Relaxed structures: PtO2 on HfSeS

In the stack, the two sheets are strained by up to about 3% to share a cell.

The stack (Hf3O8Pt4S3Se3), relaxed in r2SCAN+rVV10:
21
Lattice="6.3126 0 0 3.1563 5.4669 0 0 0 21.8145" pbc="T T F"
Se 4.209 0 6.984
Se 1.053 1.822 6.984
Se 4.208 3.645 6.983
Hf 0 0 8.607
Hf 3.157 1.823 8.606
Hf 6.312 3.644 8.607
S 5.262 1.826 10.006
S 2.104 3.644 10.013
S 5.261 5.464 10.011
O 1.887 1.086 12.943
O 5.043 1.077 12.946
O 3.47 3.814 12.94
O 6.621 3.814 12.938
Pt 0.31 0.17 13.867
Pt 3.465 0.17 13.866
Pt 1.888 2.904 13.866
Pt 5.044 2.903 13.866
O 3.466 1.992 14.791
O 6.623 1.992 14.791
O 5.044 4.725 14.791
O 8.201 4.727 14.791
